Relaxed surfaces of BiZn3O3F5 (P21/m)

Miller indices refer to the conventional cell with roughly a = 9.5 Å, b = 6.4 Å, c = 4.8 Å, beta = 90.3°. A slab's termination, or an adsorbate's site, needn't be the most stable one. Unless it was free, the lattice is the bulk crystal's, which may come from another functional.

A (20-1) slab (8 Bi, 40 F, 24 O and 24 Zn atoms), relaxed in r2SCAN+rVV10:
96
Lattice="6.3768 0 0 0 13.4731 0 0 0 27.1651" pbc="T T F"
O 3.202 6.719 7.075
O 6.363 6.719 7.075
F 0.014 0.011 7.319
F 3.175 0.011 7.319
Bi 1.594 6.985 8.35
O 1.594 9.039 8.259
Zn 4.783 0.004 8.397
Zn 1.594 0.079 8.445
Bi 4.783 6.528 8.407
F 4.783 8.805 8.424
F 4.783 11.302 8.388
F 1.594 2.209 8.525
O 4.783 4.493 8.46
F 1.594 4.693 8.508
F 4.783 2.035 8.587
F 1.594 11.519 8.642
Zn 0.044 10.165 8.656
Zn 3.145 10.165 8.656
Zn 3.23 3.352 8.778
Zn 6.335 3.352 8.778
F 3.226 0.102 9.85
F 6.34 0.102 9.85
O 0.024 6.789 9.786
O 3.164 6.789 9.786
O 3.224 10.118 10.622
O 6.341 10.118 10.622
F 0.042 3.358 10.741
F 3.146 3.358 10.741
Zn 0.031 0.103 11.809
Zn 3.157 0.103 11.809
F 4.783 5.347 11.793
Zn 3.218 6.715 11.8
Zn 6.347 6.715 11.8
F 4.783 1.355 11.889
F 1.594 5.477 11.876
F 1.594 8.141 11.883
Bi 1.594 10.372 11.931
F 4.783 12.115 11.93
O 1.594 12.366 11.857
F 1.594 1.478 12.015
Zn 4.783 3.368 12.013
O 4.783 7.905 11.964
Bi 4.783 9.9 12.033
Zn 1.594 3.465 12.112
F 3.233 3.52 13.315
F 6.332 3.52 13.315
O 0.042 10.126 13.32
O 3.146 10.126 13.32
O 3.231 0.068 13.845
O 6.335 0.068 13.845
F 0.045 6.675 13.85
F 3.143 6.675 13.85
Bi 1.594 0.295 15.132
Zn 4.783 6.73 15.053
O 1.594 2.29 15.201
Zn 1.594 6.827 15.153
F 4.783 8.717 15.15
F 1.594 11.553 15.235
Bi 4.783 13.296 15.234
F 4.783 2.054 15.282
F 4.783 4.718 15.289
F 1.594 8.84 15.276
O 4.783 11.302 15.308
Zn 0.03 3.48 15.365
Zn 3.158 3.48 15.365
F 1.594 4.848 15.372
Zn 3.219 10.091 15.356
Zn 6.346 10.091 15.356
F 3.231 6.837 16.424
F 6.335 6.837 16.424
O 0.036 0.077 16.543
O 3.153 0.077 16.543
F 0.037 10.093 17.315
F 3.151 10.093 17.315
O 3.212 3.406 17.379
O 6.353 3.406 17.379
Zn 0.042 6.843 18.387
Zn 3.147 6.843 18.387
Zn 3.232 0.03 18.509
Zn 6.333 0.03 18.509
F 4.783 12.149 18.523
F 4.783 7.986 18.64
F 1.594 8.16 18.578
F 1.594 1.39 18.741
F 4.783 5.502 18.657
O 1.594 5.702 18.705
Zn 4.783 10.116 18.72
Bi 4.783 3.21 18.815
Bi 1.594 3.667 18.758
Zn 1.594 10.191 18.768
F 1.594 12.366 18.777
O 4.783 1.156 18.906
F 3.202 10.184 19.846
F 6.363 10.184 19.846
O 0.014 3.476 20.09
O 3.175 3.476 20.09

A (10-1) slab (6 Bi, 30 F, 18 O and 18 Zn atoms), relaxed in r2SCAN+rVV10 with the first 32 atoms held:
72
Lattice="6.3768 0 0 0 10.6284 0 0 0 27.8443" pbc="T T F"
F 4.783 8.27 11.456
F 1.594 8.347 11.6
O 3.228 2.573 11.74
O 6.337 2.573 11.74
Zn 3.216 9.529 11.99
Zn 6.35 9.529 11.99
F 3.236 6.071 12.161
F 6.329 6.071 12.161
O 4.783 0.017 12.423
F 1.594 0.261 12.414
Bi 4.783 1.93 13.008
Bi 1.594 2.399 13.049
F 4.783 4.068 13.643
O 1.594 4.313 13.634
F 0.048 8.886 13.896
F 3.14 8.886 13.896
Zn 0.027 5.429 14.066
Zn 3.161 5.429 14.066
O 0.04 1.756 14.317
O 3.149 1.756 14.317
F 4.783 6.61 14.457
F 1.594 6.687 14.6
Zn 4.783 8.54 15.074
Zn 1.594 8.582 15.21
F 4.783 10.435 15.683
F 1.594 10.512 15.826
O 3.228 4.738 15.967
O 6.337 4.738 15.967
Zn 3.216 1.065 16.217
Zn 6.35 1.065 16.217
F 3.236 8.236 16.388
F 6.329 8.236 16.388
F 1.594 6.511 7.17
F 4.783 6.086 7.326
O 3.211 0.437 7.471
O 6.354 0.437 7.471
Zn 3.258 7.273 7.781
Zn 6.307 7.273 7.781
O 4.783 8.494 7.977
F 1.594 8.75 8.203
Bi 1.594 0.235 8.746
Bi 4.783 10.407 8.654
O 1.594 2.26 9.22
F 4.783 2.053 9.308
F 0.041 6.728 9.709
F 3.148 6.728 9.709
Zn 0.033 3.195 9.868
Zn 3.155 3.195 9.868
F 4.783 4.436 10.077
O 0.012 10.289 10.076
O 3.176 10.289 10.076
F 1.594 4.532 10.324
Zn 4.783 6.369 10.851
Zn 1.594 6.425 10.986
O 4.783 2.147 16.701
F 1.594 2.363 16.678
Bi 4.783 4.073 17.267
Bi 1.594 4.507 17.333
F 4.783 6.295 17.975
O 1.594 6.43 18.039
F 0.023 0.253 18.058
F 3.166 0.253 18.058
Zn 0.036 7.552 18.226
Zn 3.153 7.552 18.226
O 0.021 3.927 18.562
O 3.167 3.927 18.562
F 4.783 8.582 18.913
F 1.594 8.707 19.001
Zn 4.783 10.609 19.347
Zn 1.594 0.014 19.438
F 3.219 0.117 20.492
F 6.347 0.117 20.492

A (100) slab (4 Bi, 20 F, 12 O and 12 Zn atoms), relaxed in r2SCAN+rVV10 with the first 26 atoms held:
48
Lattice="4.7485 0 0 0 6.3768 0 0 0 32.8166" pbc="T T F"
O 0.96 0.04 11.867
O 0.96 3.149 11.867
Bi 4.623 4.783 12.618
Bi 0.125 1.594 13.017
O 3.788 3.228 13.768
O 3.788 6.337 13.768
F 1.415 4.783 14.231
O 1.518 1.594 14.453
Zn 2.412 0.027 15.25
Zn 2.412 3.161 15.25
F 3.461 1.594 16.127
F 3.298 4.783 16.123
F 1.009 3.236 16.69
F 1.009 6.329 16.69
Zn 0.118 1.594 17.535
Zn 4.727 4.783 17.56
F 3.836 0.048 18.405
F 3.836 3.14 18.405
F 1.547 1.594 18.972
F 1.384 4.783 18.968
Zn 2.433 3.216 19.845
Zn 2.433 6.35 19.845
O 3.327 4.783 20.642
F 3.43 1.594 20.864
O 1.057 0.04 21.327
O 1.057 3.149 21.327
F 0.585 3.196 7.115
F 0.585 6.369 7.115
Zn 4.703 4.783 8.049
Zn 0.032 1.594 8.059
F 3.615 0.045 8.864
F 3.615 3.143 8.864
F 1.391 1.594 9.541
F 1.261 4.783 9.515
Zn 2.334 3.215 10.384
Zn 2.334 6.351 10.384
O 3.239 4.783 11.171
F 3.34 1.594 11.391
Bi 4.709 4.783 22.08
Bi 0.244 1.594 22.483
O 3.853 3.209 23.202
O 3.853 6.356 23.202
F 1.426 4.783 23.635
O 1.502 1.594 24.067
Zn 2.588 0.078 24.74
Zn 2.588 3.11 24.74
F 2.862 4.783 25.648
F 3.393 1.594 25.703

A (100) slab (4 Bi, 20 F, 12 O and 12 Zn atoms), relaxed in r2SCAN+rVV10:
48
Lattice="4.7485 0 0 0 6.3768 0 0 0 33.355" pbc="T T F"
F 3.496 0.072 7.893
F 3.496 3.116 7.893
Zn 4.247 4.783 8.155
F 1.347 4.783 8.538
F 1.299 1.594 8.878
Zn 2.292 0.056 9.457
Zn 2.292 3.132 9.457
O 3.397 4.783 10.107
F 3.425 1.594 10.526
O 1.05 3.214 11.068
O 1.05 6.351 11.068
Bi 4.597 4.783 11.772
Bi 0.17 1.594 12.101
O 3.742 3.206 12.841
O 3.742 6.359 12.841
F 1.366 4.783 13.433
O 1.47 1.594 13.622
Zn 2.41 0.028 14.378
Zn 2.41 3.16 14.378
F 3.479 1.594 15.226
F 3.335 4.783 15.214
F 1.038 3.234 15.854
F 1.038 6.331 15.854
Zn 0.115 1.594 16.662
Zn 4.73 4.783 16.692
F 3.807 0.046 17.501
F 3.807 3.142 17.501
F 1.51 1.594 18.141
F 1.366 4.783 18.129
Zn 2.435 3.217 18.977
Zn 2.435 6.348 18.977
O 3.375 4.783 19.733
F 3.479 1.594 19.922
O 1.103 0.017 20.514
O 1.103 3.171 20.514
Bi 4.675 4.783 21.254
Bi 0.248 1.594 21.583
O 3.795 0.026 22.287
O 3.795 3.163 22.287
F 1.419 4.783 22.829
O 1.447 1.594 23.248
Zn 2.553 3.245 23.898
Zn 2.553 6.321 23.898
F 3.546 4.783 24.477
F 3.498 1.594 24.817
Zn 0.598 1.594 25.2
F 1.349 3.261 25.462
F 1.349 6.304 25.462

A (20-1) slab (12 Bi, 60 F, 36 O and 36 Zn atoms), relaxed in r2SCAN+rVV10 with the first 48 atoms held:
144
Lattice="6.3768 0 0 0 13.4731 0 0 0 33.8333" pbc="T T F"
O 3.228 0.035 13.898
O 6.337 0.035 13.898
F 0.048 6.706 13.964
F 3.14 6.706 13.964
Bi 1.594 0.281 15.196
F 4.783 2.051 15.236
O 1.594 2.281 15.151
Zn 0.027 3.477 15.211
Zn 3.161 3.477 15.211
F 4.783 4.721 15.211
Zn 4.783 6.747 15.192
F 4.783 8.737 15.176
F 1.594 4.839 15.323
Zn 1.594 6.829 15.308
F 1.594 8.855 15.288
Zn 3.216 10.099 15.288
Zn 6.35 10.099 15.288
O 4.783 11.295 15.348
F 1.594 11.525 15.263
Bi 4.783 13.295 15.303
F 3.236 6.87 16.535
F 6.329 6.87 16.535
O 0.04 0.068 16.601
O 3.149 0.068 16.601
O 3.228 3.416 17.232
O 6.337 3.416 17.232
F 0.048 10.087 17.298
F 3.14 10.087 17.298
Bi 1.594 3.662 18.53
O 1.594 5.662 18.485
Zn 0.027 6.858 18.545
Zn 3.161 6.858 18.545
F 4.783 8.102 18.545
Zn 4.783 10.128 18.526
F 4.783 12.118 18.51
Zn 3.216 0.008 18.622
Zn 6.35 0.008 18.622
F 1.594 1.433 18.597
Bi 4.783 3.203 18.638
F 4.783 5.433 18.57
Zn 1.594 10.21 18.642
F 1.594 12.236 18.622
O 4.783 1.203 18.683
F 1.594 8.22 18.658
O 0.04 3.449 19.935
O 3.149 3.449 19.935
F 3.236 10.251 19.869
F 6.329 10.251 19.869
O 3.204 6.752 7.128
O 6.361 6.752 7.128
F 0.015 0.009 7.347
F 3.173 0.009 7.347
O 1.594 9.057 8.267
Zn 4.783 0.018 8.425
O 4.783 4.511 8.437
Bi 1.594 7.004 8.403
F 4.783 11.318 8.379
Zn 1.594 0.094 8.477
F 4.783 2.051 8.533
F 1.594 2.225 8.466
F 1.594 4.706 8.491
Bi 4.783 6.549 8.462
F 4.783 8.823 8.453
Zn 0.043 10.185 8.636
Zn 3.145 10.185 8.636
Zn 3.229 3.368 8.705
Zn 6.336 3.368 8.705
F 1.594 11.536 8.66
O 0.026 6.791 9.843
O 3.162 6.791 9.843
F 3.229 0.132 9.879
F 6.336 0.132 9.879
O 3.224 10.119 10.602
O 6.341 10.119 10.602
F 0.043 3.365 10.671
F 3.145 3.365 10.671
F 4.783 5.359 11.817
Zn 0.029 0.109 11.854
Zn 3.16 0.109 11.854
F 4.783 1.36 11.911
Zn 4.783 3.372 11.916
F 1.594 5.491 11.924
Zn 3.216 6.725 11.896
Zn 6.349 6.725 11.896
F 1.594 8.152 11.91
Bi 1.594 10.384 11.905
F 4.783 12.119 11.918
O 1.594 12.375 11.859
F 1.594 1.481 12.008
Zn 1.594 3.466 12.018
O 4.783 7.91 12
Bi 4.783 9.906 12.005
F 3.233 3.516 13.218
F 6.332 3.516 13.218
O 0.04 10.143 13.289
O 3.149 10.143 13.289
O 3.228 6.814 20.544
O 6.337 6.814 20.544
F 0.044 13.441 20.616
F 3.144 13.441 20.616
Zn 4.783 0.018 21.815
F 4.783 2.003 21.825
Bi 1.594 7.051 21.828
O 1.594 9.047 21.833
Zn 1.594 0.112 21.917
F 1.594 2.124 21.922
F 1.594 4.838 21.915
Bi 4.783 6.574 21.928
F 4.783 8.805 21.924
Zn 0.028 10.233 21.938
Zn 3.161 10.233 21.938
F 4.783 11.467 21.91
Zn 3.217 3.376 21.98
Zn 6.348 3.376 21.98
O 4.783 4.582 21.975
F 1.594 11.598 22.016
F 3.232 0.119 23.162
F 6.334 0.119 23.162
O 0.035 6.839 23.231
O 3.153 6.839 23.231
F 0.041 3.352 23.954
F 3.148 3.352 23.954
O 3.215 10.166 23.99
O 6.35 10.166 23.99
Zn 0.041 0.117 25.129
Zn 3.148 0.117 25.129
F 4.783 5.422 25.173
Zn 3.232 6.773 25.197
Zn 6.334 6.773 25.197
F 1.594 1.433 25.3
F 4.783 12.251 25.342
F 4.783 1.259 25.367
Zn 4.783 3.39 25.356
Zn 1.594 3.466 25.408
F 1.594 8.134 25.381
Bi 4.783 9.954 25.43
Bi 1.594 10.408 25.372
O 1.594 12.446 25.397
F 1.594 5.64 25.454
O 4.783 7.9 25.566
F 3.204 3.475 26.487
F 6.361 3.475 26.487
O 0.015 10.205 26.705
O 3.173 10.205 26.705
